Relaxed structures: I-42m Zr3GeO8(101) on F-43m HoNiSb(110)

3 cells of Zr3GeO8(101) on 3 of HoNiSb(110), with [11-1] along [001]; the film is strained by −0.2% and −4.0% in the plane and +2.4% along its normal. The learned potential PET-MAD placed the film on the substrate, for up to three pairs of terminations. DFT then relaxed up to 6 Å on each side of the interface, with the rest of the substrate held and the rest of the film rigid, and the same atoms of each slab alone.

The interface (12 Ge, 30 Ho, 30 Ni, 96 O, 30 Sb and 36 Zr atoms), relaxed in r2SCAN+rVV10:
234
Lattice="0 6.2729 0 -13.3069 0 0 0 0 53.76" pbc="T T F"
Sb -11.089 0.062 6.532
Sb -6.654 0.062 6.532
Sb -2.218 0.062 6.532
Ho -11.092 3.187 6.588
Ho -6.656 3.187 6.588
Ho -2.221 3.187 6.588
Ni -8.875 1.501 6.783
Ni -4.439 1.501 6.783
Ni -0.004 1.501 6.783
Sb -8.873 3.149 8.828
Sb -4.438 3.149 8.828
Sb -0.002 3.149 8.828
Ni -11.089 4.68 8.846
Ni -6.654 4.68 8.846
Ni -2.218 4.68 8.846
Ho -8.871 6.272 8.852
Ho -4.435 6.272 8.852
Ho 0 6.272 8.852
Sb -11.089 0 11.087
Sb -6.653 0 11.087
Sb -2.218 0 11.087
Ni -8.871 1.568 11.087
Ni -4.436 1.568 11.087
Ni 0 1.568 11.087
Ho -11.089 3.136 11.087
Ho -6.653 3.136 11.087
Ho -2.218 3.136 11.087
Ho -8.871 0 13.305
Ho -4.436 0 13.305
Ho 0 0 13.305
Sb -8.871 3.136 13.305
Sb -4.436 3.136 13.305
Sb 0 3.136 13.305
Ni -11.089 4.705 13.305
Ni -6.653 4.705 13.305
Ni -2.218 4.705 13.305
Sb -11.089 0 15.522
Sb -6.653 0 15.522
Sb -2.218 0 15.522
Ni -8.871 1.568 15.522
Ni -4.436 1.568 15.522
Ni 0 1.568 15.522
Ho -11.089 3.136 15.522
Ho -6.653 3.136 15.522
Ho -2.218 3.136 15.522
Ho -8.871 0 17.74
Ho -4.436 0 17.74
Ho 0 0 17.74
Sb -8.871 3.136 17.74
Sb -4.436 3.136 17.74
Sb 0 3.136 17.74
Ni -11.089 4.705 17.74
Ni -6.653 4.705 17.74
Ni -2.218 4.705 17.74
Sb -11.089 0 19.958
Sb -6.653 0 19.958
Sb -2.218 0 19.958
Ni -8.871 1.568 19.958
Ni -4.436 1.568 19.958
Ni 0 1.568 19.958
Ho -11.089 3.136 19.958
Ho -6.653 3.136 19.958
Ho -2.218 3.136 19.958
Sb -8.867 3.111 22.148
Sb -0.008 3.168 22.148
Ni -11.102 4.727 22.149
Ni -2.226 4.725 22.149
Ho -4.455 0.009 22.216
Ho -0.013 0.026 22.203
Sb -4.44 3.142 22.155
Ni -6.653 4.686 22.153
Ho -8.86 6.248 22.176
Ho -11.076 3.109 24.319
Ho -6.652 3.084 24.34
Ho -2.245 3.161 24.334
Ni -8.881 1.513 24.371
Ni -4.433 1.563 24.393
Ni -0.036 1.621 24.39
Sb -11.042 6.268 24.39
Sb -2.261 0.062 24.47
Sb -6.711 6.246 24.476
Sb -13.278 3.453 26.422
Sb -8.952 3.064 26.462
Ni -6.639 4.525 26.489
Ni -11.079 4.682 26.466
Sb -4.343 3.312 26.606
Ni -2.129 4.772 26.58
Ho -13.295 0.197 26.669
Ho -4.636 0.234 26.934
O -10.739 0 27.747
Ho -8.434 6.134 27.74
O -6.334 0.993 28.178
Zr -6.816 2.973 28.471
O -0.12 1.111 28.7
O -4.131 5.976 29.007
O -8.596 4.28 29.13
Zr -2.49 4.671 29.082
Zr -11.611 0.647 29.353
O -0.687 3.668 29.713
O -7.854 0.396 29.918
O -3.128 2.824 29.925
O -5.883 3.808 30.138
O -11.682 5.068 30.115
Zr -5.823 5.922 30.148
O -10.236 1.783 30.286
Zr -1.32 1.836 30.389
Zr -9.982 3.841 30.422
O -1.564 5.954 30.43
O -12.771 0.966 31.305
Zr -0.058 4.866 31.409
O -4.074 5.068 31.39
Zr -4.441 2.941 31.509
O -8.349 2.97 31.486
Zr -8.768 0.847 31.597
O -5.492 1.166 31.625
O -9.646 5.264 31.929
O -2.796 1.384 32.064
O -0.835 3.052 32.076
O -11.527 3.432 32.097
O -7.003 5.541 32.127
Ge -3.153 5.997 32.561
Ge -12.033 1.849 32.671
Ge -7.555 3.971 32.7
O -1.654 5.285 33.13
O -10.511 1.094 33.158
O -6.065 3.163 33.181
O -12.52 5.487 33.311
O -8.026 1.291 33.428
O -3.641 3.429 33.359
Zr -6.123 0.805 33.712
Zr -1.772 2.902 33.847
Zr -10.642 5.002 33.766
O -4.252 5.938 33.967
O -13.09 1.698 34.074
O -8.667 3.825 34.06
O -2.141 1.132 34.748
O -11.012 3.223 34.748
O -6.577 5.314 34.748
Zr -9.371 1.909 34.948
Zr -4.936 3.999 34.948
Zr -0.5 6.09 34.948
O -5.069 1.864 35.132
O -0.633 3.955 35.132
O -9.504 6.046 35.132
O -7.528 1.165 35.886
O -3.092 3.256 35.886
O -11.963 5.347 35.886
Zr -3.59 0.909 36.174
Zr -12.462 3 36.174
Zr -8.026 5.091 36.174
O -0.061 1.206 36.569
O -8.932 3.297 36.569
O -4.497 5.388 36.569
O -10.743 1.521 36.681
O -6.308 3.612 36.681
O -1.872 5.703 36.681
Ge -6.758 1.992 37.246
Ge -2.322 4.083 37.246
Ge -11.194 6.174 37.246
O -5.273 1.242 37.822
O -0.837 3.333 37.822
O -9.709 5.424 37.822
O -2.815 1.497 37.961
O -11.686 3.588 37.961
O -7.25 5.679 37.961
Zr -0.92 0.959 38.424
Zr -9.791 3.05 38.424
Zr -5.355 5.141 38.424
O -7.858 1.875 38.629
O -3.422 3.966 38.629
O -12.293 6.057 38.629
O -10.184 1.271 39.373
O -5.749 3.362 39.373
O -1.313 5.453 39.373
Zr -4.107 2.048 39.572
Zr -12.979 4.138 39.572
Zr -8.543 6.23 39.572
O -13.112 2.003 39.756
O -8.676 4.094 39.756
O -4.24 6.185 39.756
O -2.264 1.304 40.511
O -11.135 3.395 40.511
O -6.7 5.486 40.511
Zr -11.634 1.048 40.798
Zr -7.198 3.139 40.798
Zr -2.762 5.23 40.798
O -8.104 1.345 41.193
O -3.669 3.436 41.193
O -12.54 5.527 41.193
O -5.479 1.66 41.305
O -1.044 3.751 41.305
O -9.915 5.842 41.305
Ge -5.929 0.038 41.859
Ge -1.494 2.129 41.859
Ge -10.365 4.22 41.859
O -0.04 1.37 42.478
O -8.911 3.461 42.478
O -4.476 5.552 42.478
O -10.888 1.556 42.705
O -6.452 3.646 42.705
O -2.016 5.737 42.705
Zr -8.953 1.078 43.018
Zr -4.517 3.169 43.018
Zr -0.081 5.26 43.018
O -2.763 1.952 43.054
O -11.634 4.043 43.054
O -7.198 6.134 43.054
O -5.07 1.44 44.048
O -0.634 3.53 44.048
O -9.506 5.621 44.048
Zr -3.308 0.255 44.272
Zr -12.179 2.346 44.272
Zr -7.743 4.437 44.272
O -12.427 0.078 44.577
O -7.991 2.169 44.577
O -3.555 4.26 44.577
O -10.404 1.388 45.644
O -2.809 1.679 45.557
O -5.968 3.479 45.644
O -11.68 3.77 45.557
O -1.533 5.57 45.644
O -7.244 5.861 45.557
Zr -6.265 1.201 45.775
Zr -1.829 3.292 45.775
Zr -10.7 5.383 45.775
Ge -0.132 0.197 46.149
O -0.227 1.949 46.102
Ge -9.003 2.288 46.149
O -9.098 4.04 46.102
Ge -4.567 4.379 46.149
O -4.663 6.131 46.102
O -7.753 1.717 47.182
O -3.317 3.808 47.182
O -12.188 5.899 47.182

The strained slab of I-42m Zr3GeO8(101) alone (12 Ge, 96 O and 36 Zr atoms), relaxed in r2SCAN+rVV10:
144
Lattice="0 6.2729 0 -13.3069 0 0 0 0 32" pbc="T T F"
O -13.204 1.161 6.754
O -8.769 3.252 6.754
O -4.333 5.343 6.754
O -5.512 1.438 7.066
O -1.077 3.529 7.066
O -9.948 5.62 7.066
Zr -11.546 0.457 7.495
Zr -7.11 2.548 7.495
Zr -2.675 4.638 7.495
O -7.629 0.671 8.122
O -3.193 2.762 8.122
O -12.064 4.853 8.122
Zr -1.172 1.883 8.171
Zr -10.043 3.974 8.171
Zr -5.608 6.065 8.171
O -10.38 1.789 8.477
O -5.945 3.88 8.477
O -1.509 5.971 8.477
O -12.742 0.978 9.355
O -8.307 3.069 9.355
O -3.871 5.16 9.355
Zr -8.897 0.828 9.651
Zr -4.461 2.919 9.651
Zr -0.025 5.01 9.651
O -5.344 1.109 9.889
O -0.908 3.2 9.889
O -9.779 5.291 9.889
O -2.685 1.435 10.232
O -11.556 3.526 10.232
O -7.12 5.617 10.232
Ge -12.01 1.909 10.698
Ge -7.574 4 10.698
Ge -3.139 6.091 10.698
O -10.549 1.108 11.27
O -6.113 3.199 11.27
O -1.677 5.29 11.27
O -8.089 1.399 11.429
O -3.653 3.49 11.429
O -12.524 5.581 11.429
Zr -6.197 0.823 11.809
Zr -1.761 2.914 11.809
Zr -10.633 5.005 11.809
O -13.164 1.759 12.035
O -8.728 3.85 12.035
O -4.293 5.941 12.035
O -2.165 1.162 12.817
O -11.036 3.253 12.817
O -6.601 5.344 12.817
Zr -9.395 1.938 13.016
Zr -4.959 4.029 13.016
Zr -0.524 6.12 13.016
O -5.092 1.894 13.2
O -0.657 3.985 13.2
O -9.528 6.076 13.2
O -7.551 1.195 13.955
O -3.116 3.285 13.955
O -11.987 5.377 13.955
Zr -3.614 0.939 14.242
Zr -12.485 3.03 14.242
Zr -8.05 5.121 14.242
O -0.085 1.236 14.637
O -8.956 3.327 14.637
O -4.52 5.418 14.637
O -10.767 1.551 14.749
O -6.331 3.642 14.749
O -1.896 5.733 14.749
Ge -6.782 2.022 15.314
Ge -2.346 4.112 15.314
Ge -11.217 6.203 15.314
O -5.296 1.272 15.89
O -0.861 3.363 15.89
O -9.732 5.454 15.89
O -2.838 1.527 16.029
O -11.71 3.618 16.029
O -7.274 5.708 16.029
Zr -0.943 0.989 16.493
Zr -9.814 3.08 16.493
Zr -5.379 5.171 16.493
O -7.881 1.905 16.697
O -3.446 3.996 16.697
O -12.317 6.087 16.697
O -10.208 1.301 17.441
O -5.772 3.392 17.441
O -1.337 5.483 17.441
Zr -4.131 2.078 17.64
Zr -13.002 4.168 17.64
Zr -8.567 6.259 17.64
O -13.135 2.033 17.824
O -8.7 4.124 17.824
O -4.264 6.215 17.824
O -2.288 1.334 18.579
O -11.159 3.425 18.579
O -6.723 5.516 18.579
Zr -11.657 1.078 18.866
Zr -7.221 3.169 18.866
Zr -2.786 5.26 18.866
O -8.128 1.375 19.261
O -3.692 3.466 19.261
O -12.563 5.557 19.261
O -5.503 1.69 19.373
O -1.068 3.781 19.373
O -9.939 5.872 19.373
Ge -5.953 0.068 19.927
Ge -1.518 2.159 19.927
Ge -10.389 4.25 19.927
O -0.064 1.4 20.547
O -8.935 3.491 20.547
O -4.499 5.582 20.547
O -10.911 1.585 20.773
O -6.476 3.676 20.773
O -2.04 5.767 20.773
Zr -8.976 1.108 21.086
O -2.786 1.982 21.123
Zr -4.541 3.199 21.086
O -11.657 4.073 21.123
Zr -0.105 5.29 21.086
O -7.222 6.164 21.123
O -5.094 1.469 22.117
O -0.658 3.56 22.117
O -9.529 5.651 22.117
Zr -3.331 0.285 22.34
Zr -12.202 2.376 22.34
Zr -7.767 4.467 22.34
O -12.45 0.108 22.645
O -8.015 2.199 22.645
O -3.579 4.29 22.645
O -2.832 1.709 23.626
O -11.704 3.8 23.626
O -7.268 5.891 23.626
O -10.428 1.418 23.713
O -5.992 3.509 23.713
O -1.556 5.6 23.713
Zr -6.288 1.231 23.843
Zr -1.853 3.322 23.843
Zr -10.724 5.413 23.843
Ge -0.155 0.227 24.217
O -0.251 1.979 24.17
Ge -9.027 2.318 24.217
O -9.122 4.07 24.17
Ge -4.591 4.409 24.217
O -4.686 6.161 24.17
O -7.776 1.747 25.25
O -3.341 3.838 25.25
O -12.212 5.929 25.25

The interface (12 Ge, 30 Ho, 30 Ni, 96 O, 30 Sb and 36 Zr atoms), relaxed in r2SCAN+rVV10:
234
Lattice="0 6.2729 0 -13.3069 0 0 0 0 53.76" pbc="T T F"
Sb -11.089 0.062 6.85
Sb -6.654 0.062 6.85
Sb -2.218 0.062 6.85
Ho -11.092 3.187 6.907
Ho -6.656 3.187 6.907
Ho -2.221 3.187 6.907
Ni -8.875 1.501 7.102
Ni -4.439 1.501 7.102
Ni -0.004 1.501 7.102
Sb -8.873 3.149 9.146
Sb -4.438 3.149 9.146
Sb -0.002 3.149 9.146
Ni -11.089 4.68 9.164
Ni -6.654 4.68 9.164
Ni -2.218 4.68 9.164
Ho -8.871 6.272 9.17
Ho -4.435 6.272 9.17
Ho 0 6.272 9.17
Sb -11.089 0 11.405
Sb -6.653 0 11.405
Sb -2.218 0 11.405
Ni -8.871 1.568 11.405
Ni -4.436 1.568 11.405
Ni 0 1.568 11.405
Ho -11.089 3.136 11.405
Ho -6.653 3.136 11.405
Ho -2.218 3.136 11.405
Ho -8.871 0 13.623
Ho -4.436 0 13.623
Ho 0 0 13.623
Sb -8.871 3.136 13.623
Sb -4.436 3.136 13.623
Sb 0 3.136 13.623
Ni -11.089 4.705 13.623
Ni -6.653 4.705 13.623
Ni -2.218 4.705 13.623
Sb -11.089 0 15.84
Sb -6.653 0 15.84
Sb -2.218 0 15.84
Ni -8.871 1.568 15.84
Ni -4.436 1.568 15.84
Ni 0 1.568 15.84
Ho -11.089 3.136 15.84
Ho -6.653 3.136 15.84
Ho -2.218 3.136 15.84
Ho -8.871 0 18.058
Ho -4.436 0 18.058
Ho 0 0 18.058
Sb -8.871 3.136 18.058
Sb -4.436 3.136 18.058
Sb 0 3.136 18.058
Ni -11.089 4.705 18.058
Ni -6.653 4.705 18.058
Ni -2.218 4.705 18.058
Sb -11.089 0 20.276
Sb -6.653 0 20.276
Sb -2.218 0 20.276
Ni -8.871 1.568 20.276
Ni -4.436 1.568 20.276
Ni 0 1.568 20.276
Ho -11.089 3.136 20.276
Ho -6.653 3.136 20.276
Ho -2.218 3.136 20.276
Sb -8.879 3.125 22.445
Ni -6.649 4.724 22.438
Sb -4.417 3.119 22.457
Sb -0.013 3.132 22.496
Ni -11.108 4.71 22.461
Ni -2.202 4.701 22.508
Ho -8.884 6.259 22.482
Ho -4.406 6.252 22.515
Ho -0.017 0.011 22.561
Ho -11.049 3.111 24.625
Ho -6.673 3.111 24.57
Ni -8.874 1.496 24.712
Ni -4.43 1.541 24.663
Ho -2.254 3.148 24.706
Sb -6.689 6.267 24.68
Sb -11.059 0.05 24.78
Ni -13.295 1.589 24.789
Sb -2.179 0.058 24.936
Ni -10.894 4.594 26.649
Ni -6.719 4.575 26.649
Sb -4.562 3.228 26.743
Sb -13.289 3.542 26.702
Sb -8.778 3.01 26.841
Ho -4.667 0.194 27.023
Ni -2.248 4.809 27.054
Ho -8.763 6.114 27.151
Ho -12.841 0.652 27.601
O -6.34 6.136 28.625
O -11.218 1.771 28.754
O -2.149 4.066 28.86
Zr -11.437 3.944 29.043
O -3.858 1.252 29.128
Zr -6.71 2.172 29.064
O -9.85 5.643 29.171
O -1.037 1.298 29.325
Zr -2.521 6.072 29.305
O -12.531 5.657 29.381
O -7.581 3.95 29.619
O -5.181 3.412 29.713
Ge -1.307 2.962 29.928
Ge -10.208 0.929 29.955
Ge -5.869 5.028 30.042
O -8.633 1.601 30.405
O -13.041 3.462 30.574
O -4.234 5.638 30.693
O -10.563 3.455 30.832
O -6.215 1.319 30.866
O -1.678 5.438 31.029
Zr -4.282 1.79 31.146
O -2.418 2.935 31.311
Zr -8.661 3.909 31.292
Zr -13.098 5.971 31.317
O -11.235 0.919 31.407
O -6.722 5.145 31.619
O -0.275 1.461 32.222
O -9.165 5.695 32.172
O -4.663 3.465 32.328
Zr -11.915 2.753 32.42
Zr -7.469 0.675 32.463
Zr -3.085 4.833 32.459
O -3.242 0.739 32.618
O -7.666 2.809 32.63
O -12.064 4.887 32.627
O -10.107 3.498 33.436
O -5.732 1.392 33.481
O -1.247 5.605 33.476
Zr -1.716 1.597 33.672
Zr -6.132 3.713 33.675
Zr -10.546 5.802 33.69
O -11.485 1.311 34.048
O -2.579 3.414 34.07
O -7.08 5.503 34.09
O -8.857 1.014 34.198
O -13.256 3.111 34.185
O -4.417 5.196 34.206
Ge -4.867 0.534 34.755
Ge -9.303 2.625 34.755
Ge -0.431 4.716 34.755
O -3.382 1.284 35.331
O -7.818 3.375 35.331
O -12.253 5.466 35.331
O -0.924 1.029 35.47
O -5.36 3.12 35.47
O -9.795 5.211 35.47
Zr -12.335 1.567 35.934
Zr -3.464 3.658 35.934
Zr -7.9 5.749 35.934
O -5.967 0.651 36.138
O -10.402 2.742 36.138
O -1.531 4.833 36.138
O -8.293 1.255 36.882
O -12.729 3.346 36.882
O -3.858 5.437 36.882
Zr -2.216 0.479 37.081
Zr -6.652 2.57 37.081
Zr -11.088 4.66 37.081
O -11.221 0.523 37.265
O -2.35 2.614 37.265
O -6.785 4.705 37.265
O -0.373 1.222 38.02
O -4.809 3.313 38.02
O -9.245 5.404 38.02
Zr -9.743 1.478 38.307
Zr -0.871 3.569 38.307
Zr -5.307 5.66 38.307
O -6.213 1.181 38.702
O -10.649 3.272 38.702
O -1.778 5.363 38.702
O -3.589 0.866 38.814
O -8.024 2.957 38.814
O -12.46 5.048 38.814
Ge -12.91 0.395 39.379
Ge -4.039 2.486 39.379
Ge -8.475 4.577 39.379
O -11.425 1.145 39.955
O -2.554 3.236 39.955
O -6.989 5.327 39.955
O -8.967 0.89 40.094
O -0.096 2.981 40.094
O -4.531 5.072 40.094
Zr -7.072 1.428 40.558
Zr -11.507 3.519 40.558
Zr -2.636 5.61 40.558
O -0.703 0.512 40.762
O -5.138 2.603 40.762
O -9.574 4.694 40.762
O -3.041 1.097 41.515
O -7.476 3.188 41.515
O -11.912 5.279 41.515
Zr -10.279 0.319 41.684
Zr -1.408 2.409 41.684
Zr -5.844 4.5 41.684
O -5.954 0.371 41.86
O -10.39 2.462 41.86
O -1.519 4.553 41.86
O -8.463 1.085 42.659
O -12.899 3.176 42.659
O -4.027 5.267 42.659
Zr -4.465 1.283 42.964
Zr -8.901 3.374 42.964
Zr -0.029 5.465 42.964
O -11.643 0.646 43.41
O -0.917 0.982 43.408
O -2.772 2.737 43.41
O -5.353 3.073 43.408
O -7.208 4.828 43.41
O -9.788 5.164 43.408
Ge -7.795 0.112 43.947
Ge -12.231 2.203 43.947
Ge -3.36 4.294 43.947
O -6.217 0.808 44.43
O -10.652 2.899 44.43
O -1.781 4.99 44.43
O -3.703 0.787 44.881
O -8.139 2.878 44.881
O -12.574 4.969 44.881
O -8.799 0.317 45.373
Zr -1.74 1.218 45.375
O -13.234 2.407 45.373
Zr -6.175 3.308 45.375
O -4.363 4.498 45.373
Zr -10.611 5.399 45.375
Zr -5.294 0.135 46.085
Zr -9.73 2.226 46.085
Zr -0.859 4.317 46.085
O -11.032 0.802 46.419
O -2.161 2.893 46.419
O -6.596 4.984 46.419
O -5.763 1.947 46.781
O -10.199 4.038 46.781
O -1.328 6.129 46.781

The strained slab of I-42m Zr3GeO8(101) alone (12 Ge, 96 O and 36 Zr atoms), relaxed in r2SCAN+rVV10:
144
Lattice="0 6.2729 0 -13.3069 0 0 0 0 32" pbc="T T F"
O -10.675 2.016 6.969
O -1.804 4.106 6.97
O -6.24 6.198 6.969
Zr -6.777 1.867 7.537
Zr -11.212 3.958 7.537
Zr -2.341 6.049 7.537
O -3.5 1.422 7.572
O -7.936 3.513 7.573
O -12.372 5.603 7.572
O -0.906 1.268 7.702
O -5.342 3.36 7.702
O -9.778 5.451 7.701
Ge -10.105 0.858 8.157
Ge -1.233 2.949 8.158
Ge -5.669 5.04 8.157
O -8.485 1.331 8.773
O -12.921 3.422 8.773
O -4.05 5.513 8.773
O -6.048 1.357 9.274
O -10.484 3.448 9.274
O -1.613 5.539 9.274
Zr -4.102 1.884 9.401
Zr -8.538 3.975 9.402
Zr -12.973 6.066 9.401
O -11.173 0.968 9.594
O -2.301 3.059 9.595
O -6.737 5.15 9.595
O -0.226 1.466 10.506
O -4.662 3.557 10.506
O -9.098 5.648 10.506
Zr -7.452 0.668 10.733
Zr -11.888 2.759 10.733
Zr -3.017 4.85 10.734
O -3.22 0.748 10.849
O -7.655 2.839 10.849
O -12.091 4.93 10.849
O -5.732 1.42 11.808
O -10.167 3.511 11.808
O -1.296 5.602 11.808
Zr -1.659 1.575 11.948
Zr -6.095 3.666 11.948
Zr -10.53 5.757 11.948
O -11.459 1.289 12.319
O -2.588 3.379 12.32
O -7.024 5.47 12.319
O -8.81 1.012 12.469
O -13.245 3.103 12.469
O -4.374 5.194 12.469
Ge -4.835 0.526 13.031
Ge -9.271 2.617 13.031
Ge -0.4 4.708 13.031
O -3.35 1.275 13.607
O -7.786 3.366 13.607
O -12.221 5.457 13.607
O -0.892 1.021 13.746
O -5.328 3.112 13.746
O -9.763 5.203 13.746
Zr -12.303 1.558 14.21
Zr -3.432 3.649 14.21
Zr -7.868 5.74 14.21
O -5.935 0.642 14.414
O -10.37 2.733 14.414
O -1.499 4.824 14.414
O -8.261 1.246 15.158
O -12.697 3.337 15.158
O -3.826 5.428 15.158
Zr -2.185 0.47 15.357
Zr -6.62 2.561 15.357
Zr -11.056 4.652 15.357
O -11.189 0.514 15.541
O -2.318 2.605 15.541
O -6.753 4.696 15.541
O -0.341 1.214 16.296
O -4.777 3.304 16.296
O -9.213 5.396 16.296
Zr -9.711 1.469 16.583
Zr -0.84 3.56 16.583
Zr -5.275 5.651 16.583
O -6.181 1.172 16.978
O -10.617 3.263 16.978
O -1.746 5.354 16.978
O -3.557 0.857 17.09
O -7.992 2.948 17.09
O -12.428 5.039 17.09
Ge -12.878 0.387 17.655
Ge -4.007 2.478 17.655
Ge -8.443 4.569 17.655
O -11.393 1.136 18.231
O -2.522 3.227 18.231
O -6.958 5.318 18.231
O -8.935 0.882 18.37
O -0.064 2.973 18.37
O -4.499 5.064 18.37
Zr -7.04 1.419 18.834
Zr -11.475 3.51 18.834
Zr -2.604 5.601 18.834
O -0.671 0.503 19.038
O -5.107 2.594 19.038
O -9.542 4.685 19.038
O -3.009 1.088 19.791
O -7.444 3.179 19.791
O -11.88 5.27 19.791
Zr -10.247 0.31 19.96
Zr -1.376 2.401 19.96
Zr -5.812 4.492 19.96
O -5.922 0.363 20.137
O -10.358 2.454 20.137
O -1.487 4.545 20.137
O -8.431 1.076 20.936
O -12.867 3.167 20.936
O -3.995 5.258 20.936
Zr -4.433 1.274 21.24
Zr -8.869 3.365 21.24
Zr -13.304 5.457 21.24
O -11.611 0.637 21.686
O -0.885 0.973 21.684
O -2.74 2.728 21.686
O -5.321 3.064 21.684
O -7.176 4.819 21.686
O -9.757 5.155 21.684
Ge -7.764 0.104 22.223
Ge -12.199 2.195 22.223
Ge -3.328 4.286 22.223
O -6.185 0.799 22.706
O -10.62 2.89 22.706
O -1.749 4.981 22.706
O -3.671 0.779 23.157
O -8.107 2.869 23.157
O -12.542 4.96 23.157
O -8.767 0.308 23.649
O -13.202 2.399 23.649
O -4.331 4.49 23.649
Zr -1.708 1.209 23.651
Zr -6.144 3.3 23.651
Zr -10.579 5.391 23.651
Zr -5.262 0.127 24.361
Zr -9.698 2.218 24.361
Zr -0.827 4.309 24.361
O -11 0.793 24.695
O -2.129 2.885 24.695
O -6.564 4.975 24.695
O -5.732 1.939 25.057
O -10.167 4.03 25.057
O -1.296 6.121 25.057
